Relaxed structures from a DFT study of the reaction SnH4(g) → SnH3* + H* (dissociative adsorption) at two neighbouring top atoms (bare Si and bare Si) on otherwise H-covered Si(111)

They can include metastable forms and reference structures, such as a clean host or a free molecule. Learned potentials proposed many of the starting structures, and made any amorphous part.

A slab (H20Si72Sn), relaxed in r2SCAN+rVV10 with the first 27 atoms held:
93
Lattice="11.5311 0 0 -5.7655 9.9862 0 0 0 30" pbc="T T F"
H 0 0 6
H 3.844 0 6
H 7.687 0 6
H -1.922 3.329 6
H 1.922 3.329 6
H 5.765 3.329 6
H -3.844 6.657 6
H 0 6.657 6
H 3.844 6.657 6
Si 0 0 7.49
Si 3.844 0 7.49
Si 7.687 0 7.49
Si -1.922 3.329 7.49
Si 1.922 3.329 7.49
Si 5.765 3.329 7.49
Si -3.844 6.657 7.49
Si 0 6.657 7.49
Si 3.844 6.657 7.49
Si 0 2.219 8.275
Si 3.844 2.219 8.275
Si 7.687 2.219 8.275
Si -1.922 5.548 8.275
Si 1.922 5.548 8.275
Si 5.766 5.548 8.275
Si -3.844 8.877 8.275
Si 0 8.877 8.275
Si 3.844 8.877 8.275
Si 0 2.219 10.624
Si 3.844 2.218 10.624
Si 7.688 2.219 10.624
Si -1.922 5.548 10.624
Si 1.922 5.547 10.625
Si 5.766 5.547 10.624
Si -3.844 8.876 10.623
Si 0.001 8.876 10.624
Si 3.844 8.876 10.624
Si 1.922 1.108 11.409
Si 5.766 1.109 11.411
Si 9.61 1.109 11.411
Si 0 4.438 11.411
Si 3.844 4.437 11.411
Si 7.688 4.437 11.411
Si -1.921 7.767 11.409
Si 1.923 7.766 11.411
Si 5.766 7.765 11.409
Si 1.922 1.107 13.761
Si 5.767 1.109 13.764
Si 9.61 1.109 13.764
Si 0 4.437 13.764
Si 3.844 4.436 13.763
Si 7.688 4.437 13.764
Si -1.921 7.767 13.761
Si 1.923 7.766 13.764
Si 5.767 7.765 13.761
Si 3.844 0 14.549
Si 1.922 3.325 14.548
Si -3.841 6.656 14.548
Si 0.001 6.657 14.548
Si 3.846 6.655 14.548
Si 5.766 9.982 14.548
Si -1.92 3.327 14.552
Si 5.766 3.327 14.551
Si 1.923 9.984 14.55
Si 3.844 0 16.9
Si -1.92 3.327 16.905
Si 1.921 3.331 16.9
Si 5.767 3.327 16.903
Si -3.839 6.656 16.9
Si 0.005 6.656 16.9
Si 3.846 6.653 16.9
Si -5.764 9.983 16.899
Si 1.923 9.984 16.903
Si 0.002 2.214 17.664
Si 3.843 2.22 17.664
Si 7.688 2.216 17.666
Si -1.916 5.547 17.666
Si 1.925 5.547 17.672
Si 5.771 5.547 17.664
Si -3.842 8.874 17.663
Si 0 8.876 17.664
Si 3.846 8.872 17.663
H -0.001 2.201 19.159
H 3.839 2.222 19.161
H 7.685 2.214 19.161
H 5.777 5.549 19.159
H -1.913 5.551 19.162
H -3.843 8.875 19.159
H -0.002 8.881 19.159
H 3.844 8.865 19.161
Sn 1.901 5.498 20.249
H 0.964 4.166 20.773
H 3.484 5.324 20.876
H 1.217 6.93 20.889

A slab (H20Si72Sn), relaxed in r2SCAN+rVV10 with the first 27 atoms held:
93
Lattice="11.5311 0 0 -5.7655 9.9862 0 0 0 30" pbc="T T F"
H 0 0 6
H 3.844 0 6
H 7.687 0 6
H -1.922 3.329 6
H 1.922 3.329 6
H 5.765 3.329 6
H -3.844 6.657 6
H 0 6.657 6
H 3.844 6.657 6
Si 0 0 7.49
Si 3.844 0 7.49
Si 7.687 0 7.49
Si -1.922 3.329 7.49
Si 1.922 3.329 7.49
Si 5.765 3.329 7.49
Si -3.844 6.657 7.49
Si 0 6.657 7.49
Si 3.844 6.657 7.49
Si 0 2.219 8.275
Si 3.844 2.219 8.275
Si 7.687 2.219 8.275
Si -1.922 5.548 8.275
Si 1.922 5.548 8.275
Si 5.766 5.548 8.275
Si -3.844 8.877 8.275
Si 0 8.877 8.275
Si 3.844 8.877 8.275
Si 0 2.219 10.624
Si 3.844 2.219 10.624
Si 7.688 2.219 10.624
Si -1.922 5.548 10.624
Si 1.922 5.547 10.625
Si 5.766 5.547 10.624
Si -3.844 8.876 10.624
Si 0.001 8.877 10.624
Si 3.844 8.876 10.624
Si 1.922 1.109 11.409
Si 5.766 1.109 11.411
Si 9.61 1.109 11.411
Si 0 4.438 11.411
Si 3.845 4.437 11.411
Si 7.688 4.437 11.411
Si -1.921 7.767 11.409
Si 1.923 7.766 11.411
Si 5.766 7.765 11.409
Si 1.922 1.108 13.761
Si 5.767 1.109 13.764
Si 9.61 1.109 13.764
Si 0.001 4.438 13.764
Si 3.844 4.436 13.764
Si 7.688 4.437 13.764
Si -1.921 7.767 13.761
Si 1.923 7.766 13.764
Si 5.767 7.765 13.762
Si 3.844 0 14.548
Si 1.922 3.326 14.548
Si -3.841 6.656 14.548
Si 0.001 6.657 14.549
Si 3.846 6.655 14.549
Si -5.765 9.983 14.547
Si -1.92 3.328 14.551
Si 5.767 3.327 14.551
Si 1.924 9.985 14.551
Si 3.844 0 16.9
Si -1.919 3.327 16.904
Si 1.921 3.33 16.9
Si 5.767 3.327 16.904
Si -3.839 6.657 16.9
Si 0.005 6.657 16.901
Si 3.845 6.653 16.902
Si -5.764 9.981 16.898
Si 1.924 9.985 16.903
Si 0.001 2.213 17.663
Si 3.843 2.22 17.664
Si 7.69 2.217 17.667
Si -1.916 5.547 17.665
Si 1.924 5.546 17.675
Si 5.771 5.547 17.664
Si -3.841 8.875 17.663
Si 0 8.877 17.663
Si 3.845 8.872 17.664
H -0.005 2.197 19.157
H 3.839 2.222 19.161
H 7.691 2.217 19.163
H 5.781 5.549 19.159
H -1.913 5.55 19.162
H -3.841 8.874 19.159
H -0.005 8.884 19.158
H 3.846 8.868 19.161
Sn 1.91 5.523 20.254
H 0.954 4.224 20.824
H 3.496 5.334 20.867
H 1.261 6.982 20.87
